Relaxed surfaces of ZnCa2C6 (P-3m1)

Miller indices refer to the conventional cell with roughly a = 4.3 Å, c = 8.1 Å. A slab's termination, or an adsorbate's site, needn't be the most stable one. Unless it was free, the lattice is the bulk crystal's, which may come from another functional.

A (0001) slab (12 C, 4 Ca and 2 Zn atoms), relaxed in r2SCAN+rVV10 with the first 8 atoms held:
18
Lattice="4.2997 0 0 -2.1498 3.7236 0 0 0 28.9188" pbc="T T F"
Zn 0 0 11.565
Ca 2.15 1.241 13.299
C 1.435 0 15.62
C 2.865 0 15.62
C -0.717 1.242 15.62
C 0.717 1.242 15.62
C -1.433 2.481 15.62
C 1.433 2.481 15.62
C -0.716 1.243 7.469
C 0.716 1.243 7.469
C -1.432 2.482 7.469
C 1.432 2.482 7.469
C -0.716 3.723 7.469
C 0.716 3.723 7.469
Ca 0 2.482 9.855
Ca 0 2.482 17.93
Zn 0 0 19.666
Ca 2.15 1.241 21.274
